Relaxed structures: Au2Bi3

In Au2Bi3, every Bi atom was replaced by Sb or Pb. Each began in the structure of Au2Bi3, and the atoms and the lattice relaxed within its symmetry.

Au2Bi3 (P63/mmc), relaxed in PBEsol (our DFT code):
{"group": "P6_3/mmc", "cell": {"a": 4.812, "c": 13.332}, "sites": [["Au", "4f", "1/3", "2/3", 0.1451], ["Bi", "2b", 0, 0, 0.25], ["Bi", "4f", "1/3", "2/3", 0.577]]}

Au2Bi3 (P63/mmc), relaxed in AM05 (Quantum ESPRESSO):
{"group": "P6_3/mmc", "cell": {"a": 4.812, "c": 13.317}, "sites": [["Au", "4f", "1/3", "2/3", 0.145], ["Bi", "2b", 0, 0, 0.25], ["Bi", "4f", "1/3", "2/3", 0.5771]]}

Au2Bi3 (P63/mmc), relaxed in mBEEF (VASP):
{"group": "P6_3/mmc", "cell": {"a": 4.79, "c": 13.398}, "sites": [["Au", "4f", "1/3", "2/3", 0.145], ["Bi", "2b", 0, 0, 0.25], ["Bi", "4f", "1/3", "2/3", 0.5759]]}

Au2Bi3 (P63/mmc), relaxed in HSE06 (our DFT code):
{"group": "P6_3/mmc", "cell": {"a": 4.832, "c": 13.499}, "sites": [["Au", "4f", "1/3", "2/3", 0.1452], ["Bi", "2b", 0, 0, 0.25], ["Bi", "4f", "1/3", "2/3", 0.5758]]}

Au2Bi3 (P63/mmc), relaxed in HISS (our DFT code):
{"group": "P6_3/mmc", "cell": {"a": 4.816, "c": 13.49}, "sites": [["Au", "4f", "1/3", "2/3", 0.1452], ["Bi", "2b", 0, 0, 0.25], ["Bi", "4f", "1/3", "2/3", 0.5754]]}

Au2Sb3 (P63/mmc), relaxed in r2SCAN (our DFT code):
{"group": "P6_3/mmc", "cell": {"a": 4.658, "c": 13.42}, "sites": [["Au", "4f", "1/3", "2/3", 0.1419], ["Sb", "2b", 0, 0, 0.25], ["Sb", "4f", "1/3", "2/3", 0.5782]]}

Au2Sb3 (P63/mmc), relaxed in mBEEF (VASP):
{"group": "P6_3/mmc", "cell": {"a": 4.608, "c": 13.18}, "sites": [["Au", "4f", "1/3", "2/3", 0.1409], ["Sb", "2b", 0, 0, 0.25], ["Sb", "4f", "1/3", "2/3", 0.5788]]}

Au2Sb3 (P63/mmc), relaxed in HISS (our DFT code):
{"group": "P6_3/mmc", "cell": {"a": 4.647, "c": 13.284}, "sites": [["Au", "4f", "1/3", "2/3", 0.1415], ["Sb", "2b", 0, 0, 0.25], ["Sb", "4f", "1/3", "2/3", 0.5778]]}

Au2Pb3 (P63/mmc), relaxed in AM05 (Quantum ESPRESSO):
{"group": "P6_3/mmc", "cell": {"a": 4.737, "c": 13.562}, "sites": [["Au", "4f", "1/3", "2/3", 0.1463], ["Pb", "2b", 0, 0, 0.25], ["Pb", "4f", "1/3", "2/3", 0.5749]]}

Au2Pb3 (P63/mmc), relaxed in mBEEF (VASP):
{"group": "P6_3/mmc", "cell": {"a": 4.73, "c": 13.628}, "sites": [["Au", "4f", "1/3", "2/3", 0.146], ["Pb", "2b", 0, 0, 0.25], ["Pb", "4f", "1/3", "2/3", 0.5745]]}

Au2Pb3 (P63/mmc), relaxed in HSE06 (our DFT code):
{"group": "P6_3/mmc", "cell": {"a": 4.76, "c": 13.795}, "sites": [["Au", "4f", "1/3", "2/3", 0.1465], ["Pb", "2b", 0, 0, 0.25], ["Pb", "4f", "1/3", "2/3", 0.5738]]}

Au2Pb3 (P63/mmc), relaxed in HISS (our DFT code):
{"group": "P6_3/mmc", "cell": {"a": 4.742, "c": 13.746}, "sites": [["Au", "4f", "1/3", "2/3", 0.1464], ["Pb", "2b", 0, 0, 0.25], ["Pb", "4f", "1/3", "2/3", 0.5734]]}

Au2Sb3 (P63/mmc), held on the lattice of Au2Bi3, relaxed in PBEsol (our DFT code):
{"group": "P6_3/mmc", "cell": {"a": 4.812, "c": 13.332}, "sites": [["Au", "4f", "1/3", "2/3", 0.1416], ["Sb", "2b", 0, 0, 0.25], ["Sb", "4f", "1/3", "2/3", 0.578]]}

Au2Sb3 (P63/mmc), held on the lattice of Au2Bi3, relaxed in r2SCAN (our DFT code):
{"group": "P6_3/mmc", "cell": {"a": 4.844, "c": 13.517}, "sites": [["Au", "4f", "1/3", "2/3", 0.1413], ["Sb", "2b", 0, 0, 0.25], ["Sb", "4f", "1/3", "2/3", 0.5771]]}

Au2Sb3 (P63/mmc), held on the lattice of Au2Bi3, relaxed in mBEEF (VASP):
{"group": "P6_3/mmc", "cell": {"a": 4.79, "c": 13.395}, "sites": [["Au", "4f", "1/3", "2/3", 0.1403], ["Sb", "2b", 0, 0, 0.25], ["Sb", "4f", "1/3", "2/3", 0.5776]]}

Au2Sb3 (P63/mmc), held on the lattice of Au2Bi3, relaxed in HISS (our DFT code):
{"group": "P6_3/mmc", "cell": {"a": 4.816, "c": 13.491}, "sites": [["Au", "4f", "1/3", "2/3", 0.1415], ["Sb", "2b", 0, 0, 0.25], ["Sb", "4f", "1/3", "2/3", 0.5759]]}
